Relaxed point defects in BaNaSb (P-62m)

Each is one defect in a periodic cell, named by the atoms that it adds and removes. Nearby atoms may have rearranged, and its site needn't be the most stable one. Unless it was free, the lattice is the bulk crystal's, which may come from another functional.

Ba in place of one Sb atom (Ba19Na18Sb17, charge +3), loosely relaxed in r2SCAN:
54
Lattice="0 0 10.1326 12.8073 7.3943 0 0 14.7886 0" pbc="T T T"
Sb 8.47 4.956 0.01
Na 11.722 9.225 0.007
Sb 8.439 9.882 0
Na 7.566 13.017 0.014
Na 7.581 16.617 0.009
Sb 4.108 12.449 0.066
Sb 4.209 17.207 0.055
Ba 1.876 3.489 2.528
Ba 6.012 4.402 2.537
Ba 0.399 7.301 2.534
Ba 9.146 7.416 2.536
Sb 4.08 7.48 2.535
Ba 6.061 10.532 2.534
Ba 2.135 10.627 2.546
Ba 10.29 11.65 2.531
Ba 1.895 14.204 2.51
Sb 8.715 14.781 2.533
Ba 5.378 14.903 2.54
Ba 10.306 17.936 2.532
Sb 4.215 2.435 5.005
Sb 4.093 12.453 4.99
Sb 8.47 4.952 5.057
Na 3.19 5.696 5.114
Na 6.258 7.434 5.074
Na 11.723 9.225 5.061
Sb 8.435 9.889 5.068
Sb 12.752 12.319 5.083
Na 7.571 13.015 5.054
Na 10.569 14.781 5.114
Na 7.583 16.62 5.058
Sb 12.747 17.238 5.094
Na 11.695 20.331 5.115
Na 3.223 9.082 5.287
Na 2.235 14.948 5.723
Ba 1.74 3.235 7.608
Ba 6.014 4.292 7.605
Ba 0.621 7.391 7.603
Sb 4.275 7.358 7.601
Ba 9.118 7.416 7.602
Sb 12.653 7.429 7.593
Ba 5.985 10.537 7.606
Ba 1.681 11.704 7.598
Ba 10.269 11.661 7.606
Ba 5.168 14.819 7.59
Sb 8.559 14.778 7.6
Ba 10.246 17.901 7.606
Na 2.243 14.93 9.436
Na 3.227 9.093 9.917
Na 3.188 5.708 10.087
Na 6.263 7.432 10.127
Sb 12.744 12.331 10.121
Na 10.57 14.792 10.089
Sb 12.757 17.262 10.111
Na 11.695 20.347 10.083

Ba in place of one Sb atom (Ba19Na18Sb17, charge +5), loosely relaxed in r2SCAN:
54
Lattice="0 0 10.1326 12.8073 7.3943 0 0 14.7886 0" pbc="T T T"
Sb 8.416 4.921 0.001
Na 3.228 9.306 -0.001
Na 11.699 20.31 -0.001
Sb 4.226 7.298 2.476
Ba 9.184 7.374 2.525
Ba 1.724 11.713 2.5
Ba 4.857 14.734 2.488
Sb 8.407 14.8 2.523
Ba 10.222 17.877 2.5
Sb 12.72 22.099 2.523
Ba 5.973 10.532 2.55
Ba 10.089 11.701 2.711
Ba 1.731 2.845 2.778
Ba 6.069 4.125 2.76
Ba 0.59 7.591 2.881
Na 3.191 5.565 5.069
Na 6.296 7.374 5.054
Na 11.621 9.063 5.063
Na 3.323 9.214 5.055
Sb 8.4 9.841 5.06
Sb 4.182 12.284 5.062
Sb 12.72 12.3 5.069
Na 7.305 13.069 5.064
Na 1.943 14.551 5.063
Na 10.379 14.84 5.062
Na 7.484 16.441 5.065
Sb 4.199 17.096 5.066
Sb 12.711 17.39 5.063
Sb 8.52 19.701 5.059
Na 11.679 20.406 5.057
Ba 0.597 7.596 7.242
Ba 1.736 2.846 7.353
Ba 6.069 4.122 7.362
Ba 10.085 11.701 7.417
Ba 9.188 7.367 7.601
Ba 5.972 10.524 7.575
Ba 1.727 11.712 7.631
Ba 4.858 14.731 7.641
Sb 8.415 14.804 7.606
Ba 10.234 17.889 7.625
Sb 12.718 22.098 7.599
Sb 4.235 7.303 7.651
Sb 3.93 2.703 10.123
Na 5.431 5.458 10.13
Ba 2.311 5.905 10.125
Na 6.494 7.917 10.128
Na 11.62 8.861 10.13
Sb 0.001 9.455 10.119
Sb 8.674 10.027 10.129
Sb 4.202 12.314 10.127
Na 7.443 13.021 10.131
Na 1.937 14.776 10.128
Na 10.282 14.955 10.13
Na 7.333 16.612 10.13

Ba in place of one Sb atom (Ba19Na18Sb17, charge -1, atomic moments summing to 1.2 μB), relaxed in r2SCAN:
54
Lattice="0 0 10.1326 12.8073 7.3943 0 0 14.7886 0" pbc="T T T"
Na 7.515 13.005 0.03
Na 10.622 14.798 0.04
Na 7.524 16.573 0.031
Ba 1.857 3.155 2.44
Ba 6.068 4.292 2.524
Ba 0.713 7.379 2.506
Sb 4.285 7.394 2.516
Ba 9.166 7.372 2.459
Ba 6.078 10.492 2.51
Ba 1.87 11.578 2.49
Ba 10.391 11.617 2.498
Ba 4.89 14.785 2.497
Sb 8.553 14.78 2.521
Ba 10.379 17.959 2.503
Ba 12.699 7.622 3.14
Na 3.257 5.596 5.046
Na 6.346 7.372 5.041
Na 7.535 13.016 5.02
Na 10.61 14.79 5.014
Na 7.522 16.559 5.03
Sb 0.023 4.972 5.06
Na 3.272 9.165 5.062
Sb 0.028 9.788 5.067
Sb 8.506 9.885 5.062
Sb 4.339 12.279 5.065
Sb 4.338 17.279 5.09
Sb 8.498 19.675 5.07
Na 2.472 14.77 5.266
Na 11.604 20.047 5.262
Na 11.556 9.567 5.416
Sb 0.022 14.769 7.293
Ba 1.802 3.08 7.565
Ba 6.066 4.316 7.588
Ba 0.742 7.389 7.581
Sb 4.287 7.378 7.573
Ba 9.25 7.38 7.564
Ba 6.054 10.458 7.594
Ba 1.8 11.703 7.576
Ba 5.078 14.786 7.641
Sb 8.549 14.796 7.603
Ba 10.288 17.798 7.643
Ba 10.273 11.827 7.656
Na 11.786 9.198 10.014
Sb 0.012 4.975 10.078
Na 3.264 5.616 10.098
Na 6.32 7.378 10.104
Na 3.269 9.138 10.084
Sb 0.032 9.825 10.097
Sb 8.515 9.869 10.092
Sb 4.307 12.291 10.1
Na 2.056 14.786 10.09
Sb 4.329 17.271 10.086
Sb 8.517 19.697 10.084
Na 11.8 20.413 10.093

Ba in place of one Sb atom (Ba19Na18Sb17, charge -3), relaxed in r2SCAN:
54
Lattice="0 0 10.1326 12.8073 7.3943 0 0 14.7886 0" pbc="T T T"
Sb 0.011 5.02 0
Na 6.349 7.382 0.026
Na 3.255 9.175 0.028
Na 3.234 5.589 0.054
Na 7.518 12.988 0.067
Na 10.62 14.79 0.058
Na 7.54 16.571 0.058
Ba 0.021 0.066 1.621
Ba 1.773 3.044 2.63
Ba 6.075 4.292 2.57
Ba 0.716 7.402 2.568
Sb 4.279 7.375 2.56
Ba 9.298 7.401 2.563
Ba 6.054 10.454 2.564
Ba 10.393 11.59 2.593
Ba 1.766 11.745 2.557
Ba 4.861 14.784 2.59
Sb 8.561 14.781 2.556
Ba 10.407 17.983 2.598
Na 7.501 12.986 5.014
Na 2.05 14.783 5.041
Na 10.629 14.797 5.034
Na 7.528 16.585 5.035
Na 11.811 20.451 5.02
Sb 8.503 4.914 5.126
Sb 0.026 4.985 5.136
Na 3.254 5.597 5.105
Na 6.359 7.388 5.078
Na 3.226 9.198 5.07
Na 11.797 9.164 5.056
Sb 0.024 9.822 5.128
Sb 8.505 9.881 5.124
Sb 4.31 12.294 5.126
Sb 4.321 17.28 5.136
Ba 10.278 11.792 7.549
Ba 6.056 4.326 7.614
Ba 0.748 7.406 7.609
Sb 4.28 7.372 7.624
Ba 9.311 7.402 7.617
Ba 6.039 10.439 7.597
Ba 1.757 11.757 7.637
Ba 5.088 14.783 7.551
Sb 8.557 14.794 7.596
Ba 10.306 17.817 7.556
Ba 1.765 3.037 7.662
Sb 12.801 22.176 8.036
Na 11.516 9.623 9.942
Na 2.582 14.751 9.953
Na 11.566 19.98 9.999
Sb 8.485 4.904 10.12
Sb 0.029 9.773 10.129
Sb 8.457 9.885 10.116
Sb 4.373 12.251 10.117
Sb 4.362 17.296 10.127

Ba in place of one Sb atom (Ba19Na18Sb17, charge +2, atomic moments summing to 0.3 μB), relaxed in r2SCAN:
54
Lattice="0 0 10.1326 12.8073 7.3943 0 0 14.7886 0" pbc="T T T"
Na 6.302 7.431 0.004
Na 11.747 9.258 0.011
Sb 8.522 9.901 0.004
Na 7.519 13.067 0.017
Na 10.563 14.822 0.007
Na 7.502 16.604 0.027
Sb 0.037 10.013 0.065
Sb 4.156 12.376 0.052
Ba 1.862 3.182 2.521
Ba 6.044 4.34 2.534
Ba 0.55 7.309 2.535
Ba 9.133 7.385 2.545
Sb 4.246 7.471 2.534
Ba 2.547 10.407 2.535
Ba 6.232 10.591 2.534
Ba 10.318 11.737 2.533
Ba 0.89 13.248 2.53
Sb 8.541 14.796 2.533
Ba 4.946 14.864 2.527
Ba 10.287 17.94 2.541
Sb 0.032 9.996 5.011
Sb 4.142 12.381 5.005
Na 7.52 13.066 5.05
Na 7.497 16.602 5.041
Sb 4.293 2.541 5.08
Sb 8.474 4.949 5.086
Na 3.234 5.661 5.061
Na 6.298 7.435 5.068
Na 11.742 9.255 5.056
Sb 8.517 9.912 5.07
Sb 12.804 12.373 5.063
Na 10.561 14.821 5.059
Na 3.278 9.124 5.391
Na 2.234 15.023 5.357
Na 11.508 20.368 5.358
Ba 1.794 3.245 7.599
Ba 6.048 4.336 7.598
Sb 4.3 7.354 7.599
Ba 0.642 7.46 7.597
Ba 9.124 7.478 7.598
Sb 12.758 7.502 7.6
Ba 6.051 10.58 7.599
Ba 10.319 11.733 7.598
Ba 1.727 11.823 7.6
Sb 8.548 14.788 7.6
Ba 5.076 14.857 7.598
Ba 10.23 17.832 7.601
Na 3.28 9.127 9.809
Na 2.24 15.028 9.844
Na 11.511 20.377 9.839
Sb 4.306 2.546 10.111
Sb 8.48 4.957 10.118
Na 3.237 5.674 10.129
Sb 12.799 12.386 10.126

Ba in place of one Sb atom (Ba19Na18Sb17, charge +4, atomic moments summing to 0.2 μB), relaxed in r2SCAN:
54
Lattice="0 0 10.1326 12.8073 7.3943 0 0 14.7886 0" pbc="T T T"
Na 11.662 8.979 -0.001
Na 7.446 13.016 -0.001
Na 10.38 14.881 -0.001
Na 7.365 16.606 0
Sb 4.202 7.288 2.476
Ba 9.164 7.382 2.524
Ba 1.715 11.708 2.509
Ba 4.872 14.734 2.502
Sb 8.427 14.795 2.516
Ba 10.232 17.881 2.506
Sb 12.713 22.108 2.524
Ba 5.984 10.532 2.563
Ba 10.15 11.701 2.643
Ba 1.709 2.873 2.75
Ba 6.064 4.127 2.781
Ba 0.551 7.575 2.825
Na 3.281 9.204 5.048
Sb 8.516 4.917 5.057
Na 3.18 5.563 5.063
Na 6.275 7.393 5.06
Na 11.616 9.071 5.062
Sb 8.433 9.856 5.063
Sb 4.182 12.294 5.065
Sb 12.727 12.308 5.059
Na 7.352 13.034 5.066
Na 1.944 14.6 5.065
Na 10.388 14.815 5.066
Na 7.491 16.432 5.066
Sb 4.172 17.111 5.062
Sb 12.712 17.35 5.062
Na 11.681 20.389 5.063
Ba 6.066 4.126 7.345
Ba 0.568 7.577 7.296
Ba 1.713 2.876 7.379
Ba 10.154 11.7 7.483
Sb 4.209 7.292 7.646
Ba 9.164 7.38 7.594
Ba 5.983 10.527 7.562
Ba 1.719 11.706 7.618
Ba 4.875 14.731 7.625
Sb 8.432 14.797 7.615
Ba 10.233 17.883 7.625
Sb 12.709 22.112 7.601
Sb 3.989 2.66 10.127
Sb 8.41 4.922 10.128
Na 5.423 5.453 10.13
Ba 2.299 5.804 10.126
Na 6.417 7.92 10.126
Na 3.2 9.278 10.13
Sb 8.611 9.988 10.13
Sb 4.2 12.312 10.129
Na 1.938 14.776 10.129
Sb 12.794 16.976 10.129
Na 11.698 20.338 10.13

Ba in place of one Sb atom (Ba19Na18Sb17, charge -2, atomic moments summing to 0.3 μB), relaxed in r2SCAN:
54
Lattice="0 0 10.1326 12.8073 7.3943 0 0 14.7886 0" pbc="T T T"
Na 3.244 5.593 0.034
Na 6.336 7.395 0.024
Na 3.258 9.175 0.024
Na 7.538 13.001 0.042
Na 10.623 14.785 0.049
Na 7.535 16.565 0.051
Ba 12.749 7.396 1.922
Ba 6.082 4.302 2.546
Ba 6.073 10.482 2.541
Sb 8.551 14.767 2.549
Ba 1.834 3.119 2.594
Ba 0.725 7.404 2.55
Sb 4.287 7.387 2.559
Ba 9.186 7.409 2.575
Ba 10.376 11.624 2.569
Ba 1.824 11.665 2.559
Ba 4.893 14.794 2.557
Ba 10.39 17.961 2.6
Na 7.502 12.989 5.019
Na 10.628 14.79 5.033
Na 7.521 16.571 5.035
Sb 4.332 2.503 5.122
Sb 8.512 4.913 5.122
Sb 0.025 4.989 5.111
Na 3.27 5.616 5.103
Na 6.349 7.385 5.091
Na 3.239 9.189 5.095
Na 11.799 9.18 5.11
Sb 0.027 9.842 5.128
Sb 8.517 9.877 5.109
Sb 4.303 12.295 5.12
Na 2.075 14.798 5.096
Na 11.783 20.386 5.156
Ba 10.276 11.785 7.542
Ba 1.787 3.061 7.631
Ba 6.062 4.328 7.623
Ba 0.738 7.41 7.611
Sb 4.284 7.375 7.627
Ba 9.279 7.418 7.64
Ba 6.057 10.456 7.599
Ba 5.082 14.787 7.554
Sb 8.556 14.787 7.592
Ba 10.29 17.792 7.556
Ba 1.783 11.734 7.658
Sb 12.798 7.396 7.887
Na 11.547 9.532 9.902
Na 2.464 14.748 9.94
Na 11.613 20.036 9.905
Sb 0.01 4.992 10.117
Sb 0.015 9.795 10.127
Sb 8.477 9.891 10.121
Sb 4.374 12.275 10.115
Sb 4.345 17.287 10.117
Sb 8.518 19.693 10.114

Ba in place of one Na atom (Ba37Na35Sb36, charge +1), relaxed in r2SCAN:
108
Lattice="0 0 15.1989 17.0764 0 0 8.5382 14.7886 0" pbc="T T T"
Ba 2.04 0.004 0
Na 7.55 1.793 -0.001
Na 15.895 1.814 -0.002
Sb 4.334 2.506 -0.001
Sb 12.773 2.476 0
Sb 17.075 4.887 0.004
Sb 8.535 4.952 0.001
Na 11.759 5.624 0
Na 20.3 5.623 0
Na 6.299 7.404 -0.001
Na 14.837 7.384 -0.001
Na 11.761 9.165 0
Na 20.296 9.166 -0.001
Sb 17.073 9.838 0
Sb 12.872 12.281 0.001
Sb 21.314 12.311 0.001
Na 16.087 12.997 -0.001
Sb 8.578 0 2.54
Ba 10.311 3.101 2.539
Ba 6.06 4.336 2.543
Ba 14.564 4.319 2.542
Ba 9.228 7.395 2.528
Sb 12.785 7.401 2.532
Ba 17.765 7.391 2.525
Sb 21.324 7.388 2.532
Ba 14.601 10.45 2.542
Ba 23.101 10.469 2.545
Ba 18.849 11.687 2.538
Ba 5.089 0 2.611
Sb 16.974 0.001 2.605
Ba 18.841 3.168 2.609
Ba 10.304 11.622 2.614
Ba 21.979 14.785 2.555
Na 2.038 0.005 5.068
Na 7.543 1.796 5.081
Na 16.007 1.793 5.107
Sb 4.274 2.466 5.064
Sb 12.79 2.475 5.072
Sb 8.529 4.94 5.067
Sb 17.057 4.934 5.074
Na 11.757 5.623 5.069
Na 20.309 5.633 5.086
Na 6.3 7.385 5.069
Na 14.838 7.4 5.069
Na 11.773 9.155 5.087
Na 20.296 9.165 5.069
Sb 17.066 9.848 5.067
Sb 8.519 9.853 5.075
Sb 12.811 12.323 5.067
Sb 21.33 12.311 5.073
Na 16.08 12.991 5.083
Na 24.547 12.996 5.108
Na 19.139 14.782 5.087
Ba 4.977 0 7.597
Sb 8.537 0 7.596
Sb 17.07 0.001 7.598
Ba 10.314 3.091 7.599
Ba 18.855 3.083 7.599
Ba 6.047 4.318 7.599
Ba 14.563 4.328 7.6
Ba 9.23 7.391 7.596
Sb 12.79 7.398 7.597
Ba 17.768 7.398 7.597
Sb 21.328 7.391 7.597
Ba 14.587 10.471 7.598
Ba 23.103 10.461 7.601
Ba 10.315 11.708 7.6
Ba 18.854 11.694 7.6
Ba 22.034 14.785 7.597
Na 2.037 0.004 10.13
Na 7.543 1.798 10.114
Na 16.005 1.792 10.09
Sb 4.273 2.464 10.134
Sb 12.788 2.474 10.126
Sb 8.53 4.942 10.13
Sb 17.057 4.933 10.124
Na 11.758 5.622 10.128
Na 20.311 5.633 10.109
Na 6.299 7.388 10.127
Na 14.839 7.398 10.124
Na 11.774 9.154 10.11
Na 20.295 9.165 10.128
Sb 17.067 9.846 10.129
Sb 8.518 9.852 10.121
Sb 12.811 12.324 10.135
Sb 21.331 12.311 10.128
Na 16.08 12.991 10.112
Na 24.547 12.995 10.091
Na 19.136 14.782 10.107
Ba 5.092 0 12.583
Sb 16.974 0.001 12.591
Ba 18.842 3.166 12.587
Ba 10.302 11.621 12.586
Ba 21.978 14.786 12.64
Sb 8.578 0 12.655
Ba 10.309 3.1 12.66
Ba 6.061 4.335 12.658
Ba 14.566 4.32 12.655
Ba 9.228 7.394 12.668
Sb 12.785 7.401 12.663
Ba 17.764 7.393 12.667
Sb 21.323 7.388 12.664
Ba 14.6 10.452 12.657
Ba 23.104 10.471 12.656
Ba 18.851 11.687 12.662
Na 10.608 -0.001 15.197
Sb 8.536 9.901 15.197
Na 24.434 12.976 15.197

One Na vacancy (Ba36Na35Sb36, charge -1), relaxed in r2SCAN:
107
Lattice="0 0 15.1989 17.0764 0 0 8.5382 14.7886 0" pbc="T T T"
Na 16.122 1.694 -0.002
Na 7.523 1.802 -0.001
Sb 4.349 2.565 0
Sb 17.084 4.907 -0.001
Sb 8.562 4.958 -0.001
Na 3.262 5.633 -0.001
Na 11.78 5.595 -0.001
Na 20.325 9.191 -0.001
Sb 17.099 9.826 -0.001
Sb 8.546 9.877 0
Sb 12.886 12.218 0.001
Sb 21.341 12.328 0
Na 16.058 12.982 -0.001
Na 7.579 13.09 -0.001
Na 19.132 14.772 -0.001
Ba 4.882 -0.001 2.415
Ba 13.494 -0.001 2.543
Ba 1.775 2.974 2.463
Ba 10.316 3.085 2.531
Ba 6.047 4.335 2.533
Ba 14.598 4.266 2.528
Ba 9.249 7.413 2.532
Sb 12.811 7.361 2.532
Ba 17.789 7.372 2.529
Sb 21.349 7.426 2.532
Ba 14.59 10.449 2.532
Ba 23.144 10.516 2.531
Ba 18.85 11.694 2.533
Ba 10.312 11.807 2.463
Sb 17.057 14.785 2.518
Sb 25.516 14.785 2.601
Na 7.472 1.764 5.036
Sb 4.251 2.45 5.041
Sb 17.077 4.91 5.05
Na 3.227 5.59 5.037
Na 11.764 9.184 5.037
Sb 12.79 12.331 5.041
Na 16.011 13.019 5.038
Na 16.023 1.772 5.072
Sb 12.78 2.469 5.076
Sb 8.527 4.934 5.064
Na 11.761 5.611 5.065
Na 6.313 7.413 5.057
Na 14.857 7.372 5.06
Na 20.299 9.167 5.066
Sb 17.067 9.849 5.066
Sb 8.539 9.87 5.051
Sb 21.318 12.312 5.076
Na 24.562 13.007 5.074
Na 10.561 14.784 5.064
Na 19.101 14.784 5.063
Ba 4.949 -0.001 7.6
Ba 1.774 3.07 7.6
Ba 10.29 3.075 7.598
Ba 6.032 4.298 7.602
Ba 14.576 4.309 7.596
Ba 9.232 7.399 7.595
Sb 12.792 7.4 7.597
Ba 17.774 7.379 7.593
Sb 21.33 7.378 7.596
Ba 14.573 10.481 7.6
Ba 23.115 10.469 7.6
Ba 10.309 11.708 7.6
Ba 18.826 11.706 7.6
Sb 17.042 14.787 7.598
Ba 22.036 14.786 7.597
Sb 25.598 14.785 7.597
Na 16.023 1.774 10.122
Sb 12.78 2.469 10.121
Sb 8.526 4.931 10.131
Sb 17.075 4.91 10.145
Na 11.761 5.61 10.131
Na 6.306 7.405 10.134
Na 14.856 7.372 10.136
Na 20.297 9.167 10.13
Sb 17.067 9.85 10.13
Sb 8.538 9.87 10.143
Sb 21.319 12.313 10.12
Na 24.561 13.007 10.121
Na 10.561 14.784 10.132
Na 19.1 14.784 10.132
Na 7.472 1.764 10.16
Sb 4.253 2.451 10.151
Na 20.301 5.59 10.159
Na 11.762 9.184 10.157
Sb 12.79 12.329 10.155
Na 16.011 13.018 10.158
Ba 22.032 14.786 12.649
Sb 25.515 14.785 12.593
Ba 1.775 2.974 12.733
Ba 10.315 3.085 12.668
Ba 6.045 4.335 12.666
Ba 14.603 4.265 12.668
Ba 9.248 7.412 12.661
Sb 12.811 7.359 12.662
Ba 17.789 7.367 12.662
Sb 21.348 7.426 12.663
Ba 14.585 10.453 12.661
Ba 23.14 10.516 12.667
Ba 18.851 11.695 12.665
Ba 10.315 11.809 12.731
Sb 17.058 14.786 12.677
Ba 13.422 14.783 12.777
Sb 12.801 2.452 15.197
Na 6.331 7.417 15.197
Na 14.87 7.37 15.197
Na 11.8 9.154 15.196
